Relaxed structures: I4/mmm OsAl2(110) on F-43m GaAs(111)A

3 cells of OsAl2(110) on 4 of GaAs(111)A, with [3-31] along [10-1]; the film is strained by +3.6% and −3.6% in the plane and +0.5% along its normal. The learned potential PET-MAD placed the film on the substrate, for up to three pairs of terminations. DFT then relaxed up to 6 Å on each side of the interface, with the rest of the substrate held and the rest of the film rigid, and the same atoms of each slab alone.

The interface (60 Al, 28 As, 28 Ga and 30 Os atoms), relaxed in r2SCAN+rVV10:
146
Lattice="7.9899 0 0 3.9949 6.9194 0 0 0 57.6" pbc="T T F"
As 4.051 2.331 6.991
As 7.944 2.33 6.993
As 5.997 5.704 6.988
Ga 0.418 0.232 8.089
Ga 3.59 0.231 8.086
Ga 2.004 2.982 8.086
Ga 5.997 3.459 8.068
As 5.994 3.458 10.521
As 9.989 3.481 10.496
As 8.008 6.909 10.499
As 11.969 6.908 10.499
Ga 1.998 1.155 11.323
Ga 5.993 1.17 11.32
Ga 4.011 4.605 11.32
Ga 7.975 4.605 11.32
As 1.998 1.153 13.777
As 5.992 1.153 13.777
As 3.995 4.613 13.777
As 7.99 4.613 13.777
Ga 3.995 2.307 14.593
Ga 7.99 2.307 14.593
Ga 5.992 5.766 14.593
Ga 9.987 5.766 14.593
As 3.995 2.307 17.039
As 7.99 2.307 17.039
As 5.992 5.766 17.039
As 9.987 5.766 17.039
Ga 0 0 17.855
Ga 3.995 0 17.855
Ga 1.998 3.46 17.855
Ga 5.992 3.46 17.855
As 0 0 20.301
As 3.995 0 20.301
As 1.998 3.46 20.301
As 5.992 3.46 20.301
Ga 1.998 1.153 21.116
Ga 5.992 1.153 21.116
Ga 3.995 4.613 21.116
Ga 7.99 4.613 21.116
As 1.998 1.153 23.563
As 5.992 1.153 23.563
As 3.995 4.613 23.563
As 7.99 4.613 23.563
Ga 5.975 5.754 24.314
Ga 3.999 2.296 24.419
Ga 8.005 2.297 24.396
Ga 9.979 5.797 24.385
As 6.289 5.279 26.719
As 8.313 2.428 26.812
As 9.985 5.842 26.832
As 4.006 2.224 26.868
Ga 7.913 6.815 27.814
Ga 6.132 3.046 27.907
Ga 2.347 3.722 28.023
Ga 7.061 0.685 28.094
As 5.234 6.594 28.359
Al 3.942 1.95 30.326
Al 1.239 1.974 30.324
Os 6.582 1.965 30.315
Al 7.95 4.222 30.3
Al 5.198 4.268 30.324
Al 9.231 6.544 30.326
Os 6.662 6.591 30.305
Al 3.805 6.469 30.447
Os 2.582 4.202 30.454
Al 1.947 0.756 32.575
Os 4.598 0.782 32.589
Al 7.244 0.828 32.617
Al 3.241 3.096 32.608
Al 5.929 3.075 32.591
Os 8.562 3.078 32.601
Os 4.604 5.4 32.605
Al 7.246 5.41 32.577
Al 9.923 5.377 32.608
Al 3.938 1.912 34.834
Os 6.585 1.934 34.841
Al 1.253 1.951 34.827
Os 2.596 4.24 34.84
Al 7.932 4.222 34.828
Al 5.249 4.257 34.837
Al 3.938 6.527 34.839
Os 6.591 6.547 34.834
Al 9.239 6.567 34.835
Al 1.954 0.764 37.074
Os 4.592 0.778 37.075
Al 7.233 0.791 37.074
Al 3.238 3.097 37.074
Al 5.949 3.071 37.074
Os 8.587 3.085 37.075
Os 4.592 5.391 37.075
Al 7.233 5.404 37.074
Al 9.944 5.377 37.074
Al 1.24 1.944 39.312
Al 3.951 1.918 39.312
Os 6.589 1.931 39.313
Os 2.594 4.238 39.313
Al 7.946 4.224 39.312
Al 5.235 4.25 39.312
Al 3.951 6.53 39.312
Os 6.589 6.544 39.313
Al 9.23 6.557 39.312
Al 7.233 0.791 41.55
Al 3.238 3.097 41.55
Al 7.233 5.404 41.55
Al 1.954 0.764 41.55
Os 4.592 0.778 41.551
Al 5.949 3.071 41.55
Os 8.587 3.085 41.551
Os 4.592 5.391 41.551
Al 9.944 5.377 41.55
Al 1.24 1.944 43.788
Al 3.951 1.918 43.788
Os 6.589 1.931 43.789
Os 2.594 4.238 43.789
Al 7.946 4.224 43.788
Al 5.235 4.25 43.788
Al 3.951 6.53 43.788
Os 6.589 6.544 43.789
Al 9.23 6.557 43.788
Al 1.954 0.764 46.026
Os 4.592 0.778 46.027
Al 7.233 0.791 46.026
Al 3.238 3.097 46.026
Al 5.949 3.071 46.026
Os 8.587 3.085 46.027
Os 4.592 5.391 46.027
Al 7.233 5.404 46.026
Al 9.944 5.377 46.026
Os 6.59 1.931 48.23
Os 2.595 4.237 48.23
Os 6.59 6.544 48.23
Al 3.943 1.902 48.312
Al 1.246 1.958 48.31
Al 7.938 4.208 48.312
Al 5.241 4.264 48.31
Al 3.943 6.515 48.312
Al 9.236 6.571 48.31
Os 4.595 0.775 50.444
Os 8.589 3.082 50.444
Os 4.595 5.388 50.444
Al 1.941 0.754 50.632
Al 7.241 0.8 50.636
Al 3.246 3.106 50.636
Al 5.936 3.06 50.632
Al 7.241 5.413 50.636
Al 9.931 5.367 50.632

The strained slab of I4/mmm OsAl2(110) alone (60 Al and 30 Os atoms), relaxed in r2SCAN+rVV10:
90
Lattice="7.9899 0 0 3.9949 6.9194 0 0 0 33.6" pbc="T T F"
Al 1.294 1.902 6.673
Al 3.987 1.85 6.673
Al 5.289 4.208 6.673
Al 7.982 4.157 6.673
Al 3.987 6.463 6.673
Al 9.284 6.515 6.673
Os 6.636 1.876 6.84
Os 2.641 4.182 6.84
Os 6.636 6.489 6.84
Al 1.988 0.7 8.96
Os 4.638 0.723 9.015
Al 7.288 0.746 8.96
Al 5.983 3.006 8.96
Os 8.633 3.029 9.015
Al 3.293 3.053 8.96
Os 4.638 5.336 9.015
Al 9.978 5.312 8.96
Al 7.288 5.359 8.96
Al 1.297 1.896 11.205
Al 3.984 1.857 11.205
Os 6.636 1.876 11.232
Os 2.641 4.183 11.232
Al 5.292 4.203 11.205
Al 7.979 4.163 11.204
Al 3.984 6.47 11.205
Os 6.636 6.489 11.232
Al 9.287 6.509 11.205
Al 2 0.71 13.453
Os 4.638 0.724 13.453
Al 7.279 0.737 13.453
Al 3.284 3.043 13.453
Al 5.995 3.017 13.453
Os 8.633 3.03 13.453
Os 4.638 5.337 13.453
Al 7.279 5.349 13.453
Al 9.99 5.323 13.453
Al 1.286 1.89 15.691
Al 3.997 1.863 15.691
Os 6.635 1.877 15.691
Os 2.64 4.184 15.691
Al 5.281 4.196 15.691
Al 7.992 4.17 15.691
Al 3.997 6.476 15.691
Os 6.635 6.49 15.691
Al 9.276 6.503 15.691
Al 2 0.71 17.929
Os 4.638 0.724 17.929
Al 7.279 0.737 17.929
Al 3.284 3.043 17.929
Al 5.995 3.017 17.929
Os 8.633 3.03 17.929
Os 4.638 5.337 17.929
Al 7.279 5.349 17.929
Al 9.99 5.323 17.929
Al 1.286 1.89 20.166
Al 3.997 1.863 20.167
Os 6.635 1.877 20.167
Os 2.64 4.184 20.167
Al 5.281 4.196 20.166
Al 7.992 4.17 20.167
Al 3.997 6.476 20.167
Os 6.635 6.49 20.167
Al 9.276 6.503 20.166
Al 2 0.71 22.405
Os 4.638 0.724 22.405
Al 7.279 0.737 22.404
Al 3.284 3.043 22.404
Al 5.995 3.017 22.405
Os 8.633 3.03 22.405
Os 4.638 5.337 22.405
Al 7.279 5.349 22.404
Al 9.99 5.323 22.405
Os 6.636 1.876 24.609
Os 2.641 4.183 24.609
Os 6.636 6.489 24.609
Al 3.989 1.847 24.69
Al 1.292 1.904 24.689
Al 5.287 4.21 24.689
Al 7.984 4.154 24.69
Al 3.989 6.46 24.69
Al 9.282 6.516 24.689
Os 4.641 0.721 26.823
Os 8.635 3.027 26.823
Os 4.641 5.334 26.823
Al 1.987 0.7 27.011
Al 7.287 0.746 27.014
Al 5.982 3.006 27.011
Al 3.292 3.052 27.014
Al 9.977 5.312 27.011
Al 7.287 5.359 27.014

The interface (60 Al, 28 As, 28 Ga and 30 Os atoms), relaxed in r2SCAN+rVV10:
146
Lattice="7.9899 0 0 3.9949 6.9194 0 0 0 57.6" pbc="T T F"
Ga 7.988 0.003 6.807
As 3.997 2.302 7.672
As 7.989 2.205 8.097
As 5.909 5.815 8.086
As 10.079 5.814 8.093
Ga 2.13 3.381 8.749
Ga 3.997 0.145 8.754
Ga 5.86 3.387 8.754
Ga 4.004 6.919 9.315
As 5.996 3.461 11.283
As 9.984 3.462 11.279
As 7.991 6.913 11.281
As 3.994 6.918 11.618
Ga 1.998 1.153 12.171
Ga 5.992 1.153 12.171
Ga 3.995 4.613 12.171
Ga 7.99 4.613 12.171
As 1.998 1.153 14.617
As 5.992 1.153 14.617
As 3.995 4.613 14.617
As 7.99 4.613 14.617
Ga 3.995 2.307 15.433
Ga 7.99 2.307 15.433
Ga 5.992 5.766 15.433
Ga 9.987 5.766 15.433
As 3.995 2.307 17.879
As 7.99 2.307 17.879
As 5.992 5.766 17.879
As 9.987 5.766 17.879
Ga 0 0 18.695
Ga 3.995 0 18.695
Ga 1.998 3.46 18.695
Ga 5.992 3.46 18.695
As 0 0 21.141
As 3.995 0 21.141
As 1.998 3.46 21.141
As 5.992 3.46 21.141
Ga 1.998 1.153 21.956
Ga 5.992 1.153 21.956
Ga 3.995 4.613 21.956
Ga 7.99 4.613 21.956
As 5.997 1.136 24.356
As 1.938 1.157 24.432
As 4.03 4.664 24.409
As 7.965 4.582 24.465
Ga 3.994 2.315 25.006
Ga 9.971 5.761 25.184
Ga 7.922 2.277 25.355
Ga 6.031 5.805 25.366
As 3.977 2.2 27.368
As 10.213 5.955 27.563
As 8.264 1.978 27.931
As 5.742 5.602 28.119
Ga 7.994 6.771 28.123
Ga 6.096 3.08 28.22
Ga 2.144 3.627 28.254
Al 4.334 6.484 30.337
Al 4.346 1.887 30.377
Al 9.696 6.554 30.366
Al 1.671 1.914 30.474
Os 7.003 1.935 30.459
Al 5.627 4.227 30.548
Al 8.362 4.211 30.505
Os 7.023 6.516 30.477
Os 2.991 4.198 30.593
Al 2.355 0.726 32.713
Os 5.009 0.754 32.711
Al 7.664 0.762 32.674
Al 6.37 3.025 32.724
Os 8.985 3.043 32.744
Al 3.667 3.077 32.709
Os 5.011 5.381 32.736
Al 7.644 5.395 32.719
Al 10.333 5.35 32.705
Al 4.354 1.886 34.944
Al 5.655 4.236 34.947
Al 4.347 6.504 34.944
Al 9.653 6.538 34.945
Al 1.668 1.926 34.953
Os 6.999 1.899 34.962
Os 3.009 4.214 34.965
Al 8.348 4.192 34.951
Os 7.009 6.523 34.968
Al 2.367 0.739 37.193
Os 5.005 0.753 37.193
Al 7.646 0.766 37.192
Al 6.362 3.046 37.193
Al 3.651 3.072 37.192
Os 9 3.059 37.193
Os 5.005 5.366 37.193
Al 7.646 5.379 37.192
Al 10.357 5.352 37.193
Al 1.654 1.919 39.43
Al 4.365 1.893 39.431
Os 7.003 1.906 39.431
Os 3.007 4.213 39.431
Al 5.649 4.226 39.43
Al 8.36 4.199 39.431
Al 4.365 6.506 39.431
Os 7.003 6.519 39.431
Al 9.644 6.532 39.43
Al 2.367 0.739 41.669
Os 5.005 0.753 41.669
Al 7.646 0.766 41.668
Al 6.362 3.046 41.669
Al 3.651 3.072 41.668
Os 9 3.059 41.669
Os 5.005 5.366 41.669
Al 7.646 5.379 41.668
Al 10.357 5.352 41.669
Al 1.654 1.919 43.906
Al 4.365 1.893 43.907
Os 7.003 1.906 43.907
Os 3.007 4.213 43.907
Al 5.649 4.226 43.906
Al 8.36 4.199 43.907
Al 4.365 6.506 43.907
Os 7.003 6.519 43.907
Al 9.644 6.532 43.906
Al 2.367 0.739 46.145
Os 5.005 0.753 46.145
Al 7.646 0.766 46.144
Al 6.362 3.046 46.145
Al 3.651 3.072 46.144
Os 9 3.059 46.145
Os 5.005 5.366 46.145
Al 7.646 5.379 46.144
Al 10.357 5.352 46.145
Os 7.003 1.906 48.349
Os 3.008 4.212 48.349
Os 7.003 6.519 48.349
Al 1.659 1.933 48.429
Al 4.357 1.877 48.43
Al 5.654 4.239 48.429
Al 8.352 4.183 48.43
Al 4.357 6.49 48.43
Al 9.649 6.546 48.429
Os 5.008 0.75 50.562
Os 9.003 3.057 50.562
Os 5.008 5.363 50.562
Al 2.354 0.729 50.75
Al 7.654 0.775 50.754
Al 6.349 3.035 50.75
Al 3.659 3.081 50.754
Al 10.344 5.342 50.75
Al 7.654 5.388 50.754
